Relaxed structures from a DFT study of these cases:
- a 2-atom Rh cluster on monolayer WS2
- a single Rh adatom on monolayer WS2
- a 3-atom Rh cluster on monolayer WS2
- a 4-atom Rh cluster on monolayer WS2
- a 5-atom Rh cluster on monolayer WS2
- a 6-atom Rh cluster on monolayer WS2

They can include metastable forms and reference structures, such as a clean host or a free molecule. Learned potentials proposed many of the starting structures, and made any amorphous part.

A slab (RhS32W16, net moment 1 μB), relaxed in r2SCAN+rVV10:
49
Lattice="12.6804 0 0 6.3402 10.9816 0 0 0 21.6" pbc="T T F"
S 1.584 0.928 1.995
S 4.759 0.908 1.99
S 7.92 0.907 1.989
S 11.097 0.927 1.993
S 3.17 3.655 1.989
S 6.338 3.653 1.982
S 9.506 3.653 1.986
S 12.679 3.692 2.041
S 4.755 6.409 1.979
S 7.926 6.409 1.98
S 11.113 6.392 2.032
S 14.249 6.394 2.03
S 9.516 9.148 1.992
S 12.68 9.139 2.004
S 15.847 9.149 1.989
S 6.342 9.161 1.988
W 9.51 0 3.549
W 6.34 5.49 3.54
W 4.759 8.239 3.548
W 7.924 8.238 3.549
W 3.171 0 3.551
W 12.681 0.008 3.555
W 4.758 2.741 3.553
W 7.92 2.74 3.552
W 1.604 2.755 3.568
W 11.072 2.753 3.565
W 3.192 5.482 3.554
W 9.489 5.476 3.553
W 12.682 5.505 3.604
W 11.089 8.238 3.575
W 14.276 8.239 3.572
W 12.68 10.975 3.559
S 1.592 0.911 5.118
S 4.756 0.912 5.116
S 7.924 0.912 5.115
S 11.087 0.911 5.116
S 3.188 3.662 5.126
S 6.34 3.661 5.109
S 9.49 3.659 5.126
S 4.774 6.408 5.11
S 7.908 6.405 5.11
S 12.682 9.147 5.13
S 6.341 9.154 5.111
S 9.497 9.162 5.119
S 15.866 9.163 5.119
S 12.675 3.575 5.193
S 10.979 6.438 5.184
S 14.385 6.446 5.183
Rh 12.685 5.537 6.343

A slab (RhS32W16, net moment 1 μB), relaxed in PBEsol:
49
Lattice="12.5852 0 0 6.2926 10.8991 0 0 0 21.4378" pbc="T T F"
S 6.292 3.625 1.949
S 4.718 6.362 1.948
S 7.868 6.362 1.949
S 1.572 0.925 1.966
S 4.724 0.9 1.959
S 7.86 0.899 1.958
S 11.013 0.923 1.965
S 3.147 3.627 1.955
S 9.436 3.626 1.952
S 12.586 3.667 2.009
S 11.029 6.345 1.998
S 14.142 6.344 1.998
S 6.294 9.094 1.957
S 9.444 9.08 1.961
S 12.584 9.07 1.973
S 15.728 9.081 1.959
W 3.146 0.001 3.524
W 9.439 0.001 3.524
W 12.585 0.009 3.529
W 1.593 2.739 3.544
W 4.723 2.72 3.524
W 7.861 2.719 3.523
W 10.99 2.738 3.54
W 3.167 5.436 3.526
W 6.292 5.448 3.51
W 9.418 5.432 3.525
W 4.723 8.178 3.521
W 7.864 8.177 3.522
W 11.005 8.175 3.548
W 14.168 8.176 3.545
W 12.585 10.891 3.533
W 12.585 5.463 3.573
S 1.581 0.905 5.097
S 4.72 0.906 5.094
S 7.865 0.906 5.093
S 11.004 0.906 5.095
S 3.167 3.634 5.105
S 6.292 3.635 5.085
S 9.417 3.632 5.104
S 4.739 6.359 5.086
S 7.847 6.357 5.086
S 6.293 9.086 5.089
S 9.424 9.093 5.098
S 12.587 9.076 5.107
S 15.747 9.093 5.097
S 12.582 3.539 5.185
S 10.89 6.391 5.162
S 14.282 6.396 5.162
Rh 12.587 5.483 6.29

A slab (RhS32W16, net moment 1 μB), relaxed in rev-vdW-DF2:
49
Lattice="12.6932 0 0 6.3466 10.9926 0 0 0 21.6218" pbc="T T F"
S 1.585 0.93 1.988
S 4.763 0.908 1.981
S 7.928 0.908 1.98
S 11.108 0.929 1.986
S 3.175 3.658 1.977
S 6.346 3.656 1.972
S 9.517 3.657 1.974
S 12.693 3.698 2.032
S 4.76 6.417 1.97
S 7.934 6.416 1.971
S 11.124 6.4 2.022
S 14.263 6.401 2.021
S 12.693 9.148 1.995
S 6.348 9.171 1.98
S 9.525 9.158 1.983
S 15.863 9.158 1.981
W 6.346 5.495 3.542
W 3.173 0.001 3.555
W 9.52 0.001 3.554
W 12.693 0.008 3.56
W 4.763 2.743 3.555
W 7.928 2.743 3.554
W 1.607 2.76 3.572
W 11.083 2.76 3.57
W 3.195 5.484 3.555
W 9.499 5.48 3.554
W 12.694 5.51 3.606
W 4.763 8.248 3.552
W 7.931 8.247 3.553
W 11.1 8.246 3.578
W 14.29 8.248 3.576
W 12.693 10.986 3.563
S 1.595 0.913 5.135
S 4.761 0.913 5.133
S 7.932 0.913 5.132
S 11.098 0.913 5.134
S 3.192 3.666 5.142
S 6.346 3.665 5.125
S 9.499 3.663 5.142
S 4.779 6.413 5.125
S 7.915 6.411 5.125
S 6.347 9.164 5.129
S 9.506 9.171 5.137
S 12.695 9.156 5.146
S 15.882 9.172 5.136
S 12.69 3.572 5.218
S 10.985 6.445 5.199
S 14.403 6.45 5.198
Rh 12.695 5.529 6.358

A slab (Rh2S32W16, net moment 2 μB), relaxed in r2SCAN+rVV10:
50
Lattice="12.6804 0 0 6.3402 10.9816 0 0 0 21.6" pbc="T T F"
S 1.593 0.917 2.019
S 4.75 0.906 2.026
S 7.927 0.916 1.984
S 11.1 0.92 1.989
S 3.169 3.66 1.994
S 6.338 3.653 1.983
S 9.516 3.662 1.989
S 12.685 3.663 1.995
S 4.749 6.403 1.982
S 7.929 6.386 1.977
S 11.101 6.412 2.019
S 14.265 6.404 1.994
S 6.324 9.164 1.977
S 9.513 9.153 2.032
S 12.67 9.152 2.025
S 15.843 9.152 1.983
W 9.513 0.003 3.548
W 7.929 2.746 3.548
W 6.337 5.484 3.542
W 7.884 8.212 3.543
W 17.428 8.237 3.543
W 3.161 0.01 3.582
W 6.363 0.013 3.575
W 12.67 0.002 3.563
W 11.098 2.747 3.556
W 4.759 2.753 3.559
W 14.266 2.758 3.562
W 3.171 5.491 3.556
W 9.507 5.481 3.563
W 12.692 5.485 3.563
W 11.099 8.223 3.582
W 14.274 8.236 3.559
S 7.953 0.931 5.121
S 11.086 0.918 5.117
S 3.176 3.666 5.124
S 6.347 3.667 5.114
S 9.508 3.651 5.118
S 12.679 3.66 5.126
S 4.758 6.407 5.108
S 7.911 6.389 5.112
S 14.273 6.408 5.124
S 6.319 9.147 5.112
S 9.4 9.088 5.111
S 15.859 9.155 5.114
S 1.538 0.95 5.161
S 4.839 0.964 5.181
S 11.102 6.348 5.161
S 12.765 9.199 5.181
Rh 11.026 8.365 6.371
Rh 9.588 10.857 6.371

A slab (Rh2S32W16, net moment 4 μB), relaxed in r2SCAN+rVV10:
50
Lattice="12.6804 0 0 6.3402 10.9816 0 0 0 21.6" pbc="T T F"
S 1.583 0.919 1.996
S 4.753 0.916 1.99
S 7.924 0.92 1.993
S 11.095 0.938 2.032
S 9.538 3.646 2.038
S 12.654 3.647 2.037
S 3.162 3.656 1.994
S 6.349 3.656 1.995
S 4.756 6.401 1.988
S 7.93 6.399 1.988
S 11.093 6.41 1.988
S 14.263 6.402 1.985
S 6.34 9.154 1.987
S 9.511 9.157 1.986
S 12.678 9.156 1.984
S 15.851 9.153 1.985
W 4.755 8.233 3.549
W 7.927 8.235 3.545
W 14.264 8.236 3.544
W 3.17 0.001 3.556
W 6.338 0.001 3.553
W 1.587 2.738 3.571
W 4.755 2.745 3.552
W 7.924 2.736 3.57
W 11.096 2.74 3.62
W 6.343 5.489 3.553
W 9.521 5.507 3.56
W 12.673 5.511 3.555
W 15.849 5.49 3.552
W 11.095 8.242 3.551
W 6.355 10.976 3.562
W 15.833 10.974 3.559
S 1.589 0.909 5.132
S 4.755 0.915 5.116
S 7.918 0.907 5.127
S 3.182 3.662 5.12
S 6.33 3.661 5.119
S 4.755 6.405 5.111
S 7.922 6.415 5.115
S 11.097 6.421 5.125
S 14.269 6.418 5.113
S 6.346 9.134 5.112
S 15.844 9.136 5.113
S 9.51 9.152 5.113
S 12.681 9.152 5.111
S 11.092 0.806 5.167
S 9.439 3.713 5.191
S 12.762 3.727 5.191
Rh 11.122 2.687 6.412
Rh 11.549 1.745 8.578

A slab (Rh2S32W16), relaxed in r2SCAN+rVV10:
50
Lattice="12.6804 0 0 6.3402 10.9816 0 0 0 21.6" pbc="T T F"
S 1.59 0.92 1.907
S 11.085 0.921 1.923
S 12.697 3.665 1.932
S 6.338 9.145 1.908
S 9.527 9.141 1.913
S 15.855 9.135 1.932
S 4.762 0.916 1.957
S 7.919 0.941 1.976
S 3.224 3.656 1.967
S 9.485 3.653 1.976
S 4.786 6.361 1.968
S 7.927 6.399 1.958
S 11.096 6.384 1.962
S 14.301 6.385 1.963
S 12.699 9.161 1.961
S 6.365 3.646 2.138
W 0 0 3.47
W 6.344 0 3.538
W 1.6 2.739 3.49
W 11.11 2.75 3.49
W 3.202 5.472 3.543
W 9.512 5.487 3.538
W 12.7 5.479 3.511
W 4.768 8.227 3.49
W 11.106 8.23 3.506
W 14.286 8.225 3.51
W 7.936 8.268 3.483
W 9.488 10.957 3.483
W 15.854 10.967 3.49
W 4.746 2.662 3.579
W 7.98 2.715 3.605
W 6.408 5.539 3.58
S 1.566 0.904 5.042
S 11.111 0.906 5.042
S 6.341 9.173 5.042
S 4.693 0.797 5.091
S 3.161 3.637 5.088
S 12.699 3.646 5.059
S 4.771 6.426 5.088
S 11.115 6.403 5.078
S 14.278 6.399 5.081
S 7.996 6.518 5.091
S 9.514 9.149 5.051
S 12.693 9.136 5.078
S 15.873 9.142 5.059
S 7.98 0.882 5.163
S 9.567 3.629 5.164
Rh 6.174 2.314 5.871
Rh 7.43 4.481 5.878
S 5.719 4.021 7.132

A slab (Rh2S32W16, net moment 2 μB), relaxed in PBEsol:
50
Lattice="12.5852 0 0 6.2926 10.8991 0 0 0 21.4378" pbc="T T F"
S 7.869 0.91 1.95
S 6.29 3.626 1.948
S 7.869 6.336 1.942
S 4.711 6.353 1.948
S 6.276 9.096 1.942
S 15.724 9.085 1.948
S 1.585 0.908 1.992
S 4.714 0.896 1.996
S 11.019 0.914 1.958
S 3.143 3.632 1.961
S 9.448 3.636 1.958
S 12.591 3.636 1.966
S 11.018 6.368 1.992
S 14.155 6.355 1.961
S 9.443 9.085 2.007
S 12.572 9.084 1.996
W 6.32 0.016 3.549
W 9.443 0.003 3.518
W 12.577 0 3.537
W 4.724 2.733 3.529
W 7.871 2.727 3.518
W 11.016 2.727 3.53
W 14.161 2.737 3.538
W 3.146 5.45 3.528
W 6.289 5.443 3.513
W 9.435 5.442 3.537
W 12.597 5.446 3.538
W 7.819 8.147 3.513
W 14.168 8.174 3.529
W 17.297 8.175 3.513
W 3.138 0.009 3.562
W 11.015 8.163 3.562
S 1.52 0.945 5.149
S 7.899 0.928 5.098
S 11.002 0.91 5.094
S 3.154 3.638 5.101
S 6.301 3.639 5.088
S 9.435 3.624 5.094
S 12.584 3.632 5.105
S 7.848 6.34 5.088
S 11.018 6.294 5.149
S 4.721 6.359 5.082
S 14.166 6.362 5.101
S 9.311 9.009 5.092
S 6.268 9.077 5.088
S 15.741 9.086 5.088
S 4.81 0.964 5.155
S 12.678 9.133 5.155
Rh 10.954 8.287 6.317
Rh 9.508 10.792 6.317

A slab (Rh2S32W16, net moment 2 μB), relaxed in rev-vdW-DF2:
50
Lattice="12.6932 0 0 6.3466 10.9926 0 0 0 21.6218" pbc="T T F"
S 1.597 0.914 2.014
S 4.753 0.906 2.021
S 7.935 0.918 1.972
S 11.114 0.919 1.979
S 3.172 3.662 1.982
S 6.344 3.655 1.97
S 9.526 3.668 1.979
S 12.699 3.668 1.984
S 4.752 6.409 1.968
S 7.938 6.394 1.964
S 11.111 6.422 2.014
S 14.277 6.412 1.982
S 6.332 9.174 1.965
S 9.524 9.163 2.032
S 12.681 9.16 2.02
S 15.858 9.162 1.971
W 9.523 0.003 3.549
W 7.938 2.75 3.549
W 6.343 5.49 3.54
W 7.886 8.217 3.546
W 17.446 8.245 3.543
W 3.165 0.01 3.596
W 6.373 0.015 3.579
W 12.684 0 3.568
W 4.764 2.758 3.562
W 11.11 2.75 3.557
W 14.282 2.761 3.566
W 3.174 5.497 3.556
W 9.515 5.488 3.568
W 12.705 5.491 3.566
W 11.111 8.232 3.596
W 14.29 8.243 3.562
S 7.965 0.934 5.137
S 11.095 0.92 5.133
S 3.178 3.671 5.139
S 6.356 3.674 5.128
S 9.518 3.653 5.133
S 12.691 3.663 5.141
S 4.762 6.412 5.12
S 7.914 6.392 5.128
S 14.289 6.413 5.139
S 9.399 9.091 5.13
S 6.321 9.154 5.129
S 15.878 9.165 5.128
S 1.532 0.955 5.184
S 4.852 0.971 5.197
S 11.113 6.345 5.184
S 12.787 9.212 5.197
Rh 11.044 8.363 6.392
Rh 9.591 10.879 6.392

A slab (Rh2S32W16, net moment 4 μB), relaxed in PBEsol:
50
Lattice="12.5852 0 0 6.2926 10.8991 0 0 0 21.4378" pbc="T T F"
S 1.571 0.911 1.963
S 4.72 0.91 1.957
S 7.869 0.912 1.965
S 11.013 0.926 1.996
S 3.142 3.631 1.962
S 6.296 3.631 1.962
S 9.455 3.625 1.997
S 12.568 3.623 1.998
S 4.719 6.357 1.96
S 7.868 6.356 1.959
S 11.012 6.356 1.963
S 14.155 6.354 1.961
S 6.292 9.085 1.958
S 9.44 9.082 1.956
S 12.585 9.082 1.957
S 15.732 9.085 1.96
W 3.148 -0.001 3.524
W 6.292 -0.001 3.525
W 1.579 2.718 3.539
W 4.719 2.724 3.526
W 7.859 2.72 3.54
W 3.146 5.449 3.528
W 6.293 5.45 3.527
W 9.44 5.462 3.537
W 12.583 5.46 3.538
W 4.72 8.174 3.527
W 7.866 8.175 3.523
W 11.012 8.176 3.526
W 14.158 8.174 3.524
W 6.304 10.893 3.536
W 15.722 10.894 3.537
W 11.011 2.724 3.576
S 11.014 0.823 5.146
S 1.582 0.902 5.102
S 4.72 0.906 5.092
S 7.859 0.903 5.103
S 3.158 3.635 5.098
S 6.28 3.636 5.098
S 9.373 3.677 5.148
S 4.719 6.358 5.093
S 7.857 6.369 5.096
S 11.012 6.367 5.104
S 14.166 6.367 5.097
S 6.297 9.07 5.096
S 9.44 9.084 5.091
S 12.585 9.084 5.092
S 15.727 9.07 5.096
S 12.648 3.672 5.15
Rh 10.997 2.699 6.416
Rh 10.836 2.408 8.686

A slab (Rh2S32W16, net moment 4 μB), relaxed in rev-vdW-DF2:
50
Lattice="12.6932 0 0 6.3466 10.9926 0 0 0 21.6218" pbc="T T F"
S 1.584 0.918 1.986
S 4.76 0.917 1.98
S 7.934 0.919 1.985
S 11.106 0.933 2.017
S 3.17 3.663 1.984
S 6.351 3.663 1.985
S 9.536 3.655 2.021
S 12.678 3.656 2.018
S 4.761 6.411 1.982
S 7.936 6.409 1.984
S 11.105 6.412 1.984
S 14.279 6.411 1.98
S 6.346 9.163 1.982
S 9.521 9.161 1.98
S 12.691 9.161 1.979
S 15.867 9.162 1.98
W 3.174 0 3.557
W 6.345 0 3.557
W 1.593 2.743 3.569
W 4.76 2.748 3.557
W 7.927 2.742 3.57
W 11.107 2.748 3.607
W 3.173 5.497 3.558
W 6.347 5.496 3.559
W 9.522 5.507 3.569
W 12.693 5.51 3.564
W 4.76 8.244 3.557
W 7.934 8.244 3.555
W 11.106 8.246 3.558
W 14.279 8.245 3.553
W 6.356 10.987 3.567
W 15.854 10.985 3.565
S 1.593 0.912 5.142
S 4.759 0.915 5.133
S 7.926 0.91 5.142
S 3.185 3.667 5.137
S 6.335 3.666 5.138
S 4.76 6.413 5.132
S 7.926 6.422 5.137
S 11.108 6.421 5.142
S 14.287 6.423 5.135
S 6.351 9.148 5.135
S 15.861 9.148 5.135
S 9.52 9.162 5.132
S 12.693 9.162 5.131
S 11.103 0.831 5.18
S 9.46 3.702 5.188
S 12.758 3.71 5.183
Rh 11.129 2.712 6.488
Rh 11.37 2.302 8.757

A slab (Rh3S32W16, net moment 3 μB), relaxed in r2SCAN+rVV10:
51
Lattice="12.6804 0 0 6.3402 10.9816 0 0 0 21.6" pbc="T T F"
S 1.582 0.913 1.992
S 4.755 0.919 1.994
S 7.926 0.914 1.995
S 11.094 0.911 1.999
S 9.506 3.644 2
S 12.687 3.643 2
S 3.174 3.659 1.994
S 6.339 3.66 1.994
S 4.755 6.407 1.995
S 7.908 6.409 2
S 11.095 6.406 2.024
S 14.284 6.407 1.997
S 6.336 9.153 1.999
S 9.499 9.167 2
S 12.691 9.167 1.997
S 15.854 9.153 1.998
W 9.466 5.465 3.547
W 12.724 5.467 3.543
W 11.096 8.286 3.544
W -0.001 -0.001 3.56
W 3.164 0.014 3.562
W 6.345 0.013 3.563
W 1.595 2.733 3.56
W 4.756 2.746 3.557
W 7.917 2.735 3.561
W 11.095 2.731 3.57
W 3.183 5.488 3.563
W 6.327 5.489 3.562
W 7.912 8.243 3.569
W 14.275 8.242 3.566
W 17.433 8.236 3.56
W 15.849 10.98 3.561
S 11.099 6.408 5.019
S 1.582 0.914 5.129
S 4.755 0.922 5.124
S 7.928 0.915 5.129
S 11.096 0.903 5.125
S 3.175 3.657 5.123
S 6.336 3.658 5.123
S 4.756 6.409 5.129
S 6.33 9.157 5.125
S 15.857 9.155 5.125
S 9.501 3.614 5.154
S 12.692 3.612 5.153
S 7.881 6.422 5.153
S 14.311 6.423 5.155
S 9.474 9.184 5.152
S 12.717 9.182 5.154
Rh 9.695 5.597 6.448
Rh 12.496 5.597 6.441
Rh 11.096 8.022 6.444

A slab (Rh3S32W16, net moment 3 μB), relaxed in r2SCAN+rVV10:
51
Lattice="12.6804 0 0 6.3402 10.9816 0 0 0 21.6" pbc="T T F"
S 4.753 0.918 1.99
S 7.923 0.917 1.985
S 11.108 0.915 2.029
S 12.687 3.649 2.029
S 3.162 3.657 2.01
S 6.344 3.662 1.985
S 9.521 3.653 1.996
S 4.757 6.404 1.98
S 7.926 6.402 1.985
S 11.092 6.408 1.985
S 14.265 6.41 1.98
S 6.34 9.16 2.009
S 9.507 9.152 1.991
S 12.676 9.154 1.986
S 15.846 9.151 1.98
S 1.575 0.922 2.052
W 6.338 0.002 3.549
W 6.34 5.489 3.549
W 9.51 5.489 3.55
W 12.683 5.508 3.549
W 15.847 5.503 3.546
W 14.261 8.238 3.549
W 17.422 8.232 3.545
W 15.835 10.97 3.55
W 4.766 2.747 3.555
W 7.925 2.745 3.55
W 11.087 2.749 3.589
W 1.604 2.763 3.589
W 7.928 8.226 3.555
W 11.092 8.236 3.55
W 6.334 10.954 3.588
W 9.531 10.971 3.572
S 4.77 0.921 5.122
S 7.916 0.915 5.111
S 6.351 3.663 5.113
S 9.491 3.673 5.123
S 4.754 6.408 5.107
S 7.93 6.394 5.111
S 11.093 6.414 5.111
S 14.265 6.413 5.114
S 9.513 9.137 5.121
S 15.844 9.147 5.112
S 12.679 9.153 5.11
S 1.649 0.879 5.17
S 11.016 0.928 5.167
S 3.254 3.716 5.165
S 12.63 3.723 5.167
S 6.334 9.052 5.163
Rh 12.684 0.023 6.399
Rh 14.249 2.731 6.398
Rh 13.094 1.592 8.229

A slab (Rh3S32W16, net moment 3 μB), relaxed in r2SCAN+rVV10:
51
Lattice="12.6804 0 0 6.3402 10.9816 0 0 0 21.6" pbc="T T F"
S 1.58 0.928 1.97
S 4.767 0.922 2.048
S 7.914 0.922 2.049
S 11.1 0.928 1.97
S 6.341 3.647 2.049
S 3.176 3.658 2.015
S 9.504 3.657 2.016
S 12.68 3.663 1.991
S 4.742 6.404 1.971
S 7.939 6.404 1.971
S 11.098 6.404 1.991
S 14.263 6.404 1.991
S 9.519 9.14 1.97
S 15.842 9.141 1.971
S 6.34 9.151 1.963
S 12.681 9.158 2.015
W 0 0 3.53
W 6.341 5.527 3.544
W 4.755 8.236 3.531
W 7.925 8.236 3.53
W 9.479 10.963 3.543
W 15.882 10.964 3.544
W 11.106 2.741 3.558
W 14.254 2.742 3.557
W 4.731 2.759 3.596
W 7.948 2.758 3.597
W 9.513 5.502 3.558
W 12.68 5.49 3.557
W 15.848 5.501 3.558
W 11.087 8.228 3.557
W 14.273 8.228 3.558
W 12.68 10.954 3.596
S 1.564 0.906 5.107
S 11.117 0.906 5.108
S 12.68 3.662 5.12
S 4.752 6.429 5.108
S 7.928 6.429 5.108
S 11.097 6.405 5.12
S 14.264 6.405 5.12
S 9.493 9.138 5.107
S 15.869 9.137 5.108
S 6.341 9.152 5.089
S 4.624 0.839 5.18
S 8.059 0.838 5.184
S 3.113 3.693 5.162
S 9.568 3.693 5.163
S 6.34 3.815 5.184
S 12.68 9.085 5.162
Rh 6.34 0.13 6.372
Rh 4.867 2.68 6.371
Rh 7.813 2.681 6.37

A slab (Rh3S32W16, net moment 3 μB), relaxed in r2SCAN+rVV10:
51
Lattice="12.6804 0 0 6.3402 10.9816 0 0 0 21.6" pbc="T T F"
S 1.585 0.913 2.004
S 4.747 0.911 2.014
S 7.925 0.911 2.011
S 11.103 0.911 2.014
S 3.166 3.655 2
S 6.319 3.667 1.978
S 9.532 3.667 1.978
S 12.685 3.655 2
S 4.752 6.406 1.988
S 7.925 6.407 1.988
S 11.098 6.406 1.988
S 14.265 6.406 1.993
S 12.679 9.149 2.008
S 15.852 9.149 2.008
S 6.344 9.153 1.997
S 9.507 9.153 1.997
W 7.925 2.793 3.54
W 6.336 5.492 3.55
W 9.514 5.492 3.549
W 1.585 2.743 3.568
W 4.748 2.748 3.569
W 11.102 2.748 3.569
W 3.17 5.49 3.556
W 12.681 5.49 3.556
W 4.765 8.228 3.558
W 7.925 8.233 3.558
W 11.085 8.228 3.558
W 14.265 8.226 3.567
W 6.349 10.977 3.57
W 9.501 10.977 3.57
W 12.659 10.975 3.558
W 15.872 10.975 3.558
S 1.585 0.914 5.137
S 7.925 1.008 5.056
S 3.166 3.669 5.127
S 6.34 3.672 5.116
S 9.511 3.672 5.116
S 12.684 3.669 5.127
S 4.758 6.4 5.119
S 7.925 6.402 5.113
S 11.092 6.399 5.119
S 14.265 6.392 5.123
S 6.344 9.142 5.127
S 9.507 9.142 5.127
S 4.711 0.939 5.175
S 11.139 0.939 5.175
S 12.67 9.091 5.16
S 15.861 9.091 5.16
Rh 6.534 0.1 6.424
Rh 9.316 0.1 6.424
Rh 7.925 1.139 8.217

A slab (Rh3S32W16, net moment 3 μB), relaxed in r2SCAN+rVV10:
51
Lattice="12.6804 0 0 6.3402 10.9816 0 0 0 21.6" pbc="T T F"
S 1.573 0.921 2.046
S 4.753 0.919 1.989
S 7.923 0.917 1.986
S 11.106 0.915 2.03
S 12.686 3.65 2.029
S 3.164 3.659 2.007
S 6.346 3.662 1.985
S 9.522 3.653 1.995
S 4.757 6.404 1.98
S 7.927 6.401 1.985
S 11.093 6.408 1.985
S 14.264 6.41 1.979
S 6.339 9.158 2.007
S 9.506 9.151 1.99
S 12.674 9.154 1.984
S 15.845 9.151 1.98
W 6.338 0.003 3.549
W 6.343 5.49 3.549
W 12.683 5.509 3.55
W 15.848 5.504 3.545
W 11.092 8.236 3.55
W 14.262 8.239 3.549
W 17.423 8.233 3.545
W 4.767 2.75 3.555
W 7.927 2.745 3.552
W 1.607 2.765 3.586
W 11.088 2.75 3.59
W 9.512 5.489 3.551
W 7.928 8.224 3.556
W 6.334 10.954 3.586
W 9.529 10.97 3.571
W 15.836 10.97 3.551
S 4.769 0.922 5.121
S 7.916 0.914 5.114
S 6.351 3.663 5.115
S 9.492 3.671 5.126
S 4.753 6.408 5.108
S 7.929 6.394 5.115
S 11.092 6.412 5.113
S 14.265 6.414 5.114
S 9.511 9.137 5.122
S 15.843 9.146 5.115
S 12.678 9.153 5.11
S 1.642 0.882 5.158
S 11.02 0.927 5.171
S 3.254 3.716 5.166
S 12.632 3.72 5.171
S 6.333 9.05 5.167
Rh 0.028 0.015 6.401
Rh 1.585 2.713 6.4
Rh 13.267 1.491 8.27

A slab (Rh3S32W16, net moment 3 μB), relaxed in PBEsol:
51
Lattice="12.5852 0 0 6.2926 10.8991 0 0 0 21.4378" pbc="T T F"
S 1.569 0.923 1.935
S 11.016 0.923 1.935
S 4.704 6.354 1.936
S 7.881 6.353 1.936
S 6.292 9.082 1.925
S 9.45 9.071 1.935
S 15.721 9.071 1.936
S 4.732 0.916 2.02
S 7.853 0.916 2.021
S 3.154 3.629 1.985
S 6.293 3.618 2.021
S 9.431 3.629 1.985
S 12.585 3.636 1.962
S 11.015 6.356 1.962
S 14.156 6.356 1.962
S 12.585 9.091 1.985
W 0 0 3.498
W 11.022 2.721 3.532
W 14.149 2.721 3.532
W 12.585 5.45 3.533
W 6.293 5.489 3.515
W 9.44 5.46 3.533
W 15.73 5.46 3.532
W 4.72 8.174 3.499
W 7.866 8.174 3.498
W 11.004 8.168 3.532
W 14.167 8.168 3.532
W 9.404 10.879 3.515
W 15.766 10.879 3.516
W 4.693 2.74 3.572
W 7.892 2.74 3.572
W 12.585 10.869 3.571
S 1.549 0.898 5.084
S 11.036 0.898 5.084
S 12.585 3.633 5.1
S 4.717 6.383 5.085
S 7.868 6.384 5.085
S 11.012 6.358 5.1
S 14.158 6.358 5.1
S 6.293 9.083 5.062
S 9.418 9.067 5.084
S 15.752 9.067 5.085
S 4.578 0.827 5.154
S 8.008 0.826 5.156
S 3.083 3.669 5.151
S 9.502 3.669 5.151
S 6.293 3.797 5.156
S 12.585 9.01 5.151
Rh 6.292 0.121 6.327
Rh 4.824 2.664 6.327
Rh 7.761 2.665 6.327

A slab (Rh3S32W16, net moment 3 μB), relaxed in rev-vdW-DF2:
51
Lattice="12.6932 0 0 6.3466 10.9926 0 0 0 21.6218" pbc="T T F"
S 6.346 9.16 1.949
S 1.583 0.929 1.958
S 4.773 0.924 2.046
S 7.92 0.924 2.047
S 11.11 0.929 1.958
S 6.347 3.648 2.046
S 3.182 3.659 2.007
S 9.511 3.66 2.008
S 12.693 3.665 1.98
S 4.746 6.409 1.958
S 7.947 6.409 1.958
S 11.107 6.411 1.98
S 14.279 6.412 1.98
S 9.529 9.15 1.958
S 12.693 9.171 2.007
S 15.858 9.15 1.958
W 0 0 3.53
W 6.347 5.536 3.547
W 4.76 8.245 3.531
W 7.933 8.245 3.53
W 9.486 10.973 3.546
W 15.901 10.973 3.547
W 11.118 2.744 3.56
W 14.269 2.744 3.56
W 4.734 2.763 3.607
W 7.96 2.763 3.607
W 9.522 5.508 3.561
W 12.693 5.496 3.557
W 15.865 5.508 3.561
W 11.097 8.237 3.56
W 14.289 8.237 3.56
W 12.693 10.962 3.607
S 1.563 0.906 5.123
S 11.131 0.906 5.123
S 12.693 3.667 5.135
S 4.757 6.437 5.124
S 7.936 6.438 5.123
S 11.109 6.412 5.136
S 14.277 6.411 5.136
S 9.5 9.145 5.123
S 15.886 9.145 5.123
S 6.347 9.161 5.102
S 4.622 0.836 5.197
S 8.072 0.836 5.198
S 3.106 3.702 5.185
S 9.587 3.702 5.186
S 6.347 3.824 5.198
S 12.693 9.083 5.185
Rh 6.346 0.119 6.395
Rh 4.863 2.688 6.395
Rh 7.83 2.689 6.395

A slab (Rh3S32W16, net moment 3 μB), relaxed in PBEsol:
51
Lattice="12.5852 0 0 6.2926 10.8991 0 0 0 21.4378" pbc="T T F"
S 6.267 3.64 1.941
S 9.464 3.64 1.941
S 1.573 0.903 1.979
S 4.713 0.9 1.987
S 7.866 0.902 1.981
S 11.018 0.9 1.987
S 3.142 3.624 1.97
S 12.59 3.625 1.97
S 4.714 6.36 1.953
S 7.866 6.364 1.95
S 11.018 6.36 1.953
S 14.158 6.356 1.961
S 6.297 9.088 1.966
S 9.434 9.088 1.966
S 12.584 9.08 1.977
S 15.733 9.08 1.977
W 1.573 2.721 3.544
W 4.714 2.725 3.543
W 11.017 2.725 3.543
W 7.866 2.779 3.504
W 3.147 5.448 3.528
W 12.585 5.448 3.528
W 6.289 5.453 3.515
W 9.443 5.453 3.515
W 4.733 8.168 3.53
W 7.866 8.172 3.531
W 10.998 8.168 3.53
W 14.158 8.166 3.539
W 12.566 10.889 3.535
W 15.751 10.889 3.535
W 6.299 10.893 3.55
W 9.433 10.893 3.55
S 7.866 1.015 5.023
S 1.573 0.908 5.12
S 3.144 3.642 5.106
S 12.588 3.642 5.106
S 6.293 3.651 5.089
S 9.439 3.651 5.089
S 14.158 6.342 5.098
S 4.726 6.35 5.093
S 7.866 6.351 5.086
S 11.006 6.35 5.093
S 12.572 9.015 5.139
S 15.744 9.015 5.139
S 6.297 9.071 5.107
S 9.435 9.071 5.107
S 4.679 0.933 5.167
S 11.053 0.933 5.167
Rh 6.489 0.067 6.385
Rh 9.243 0.067 6.384
Rh 7.867 0.833 8.277
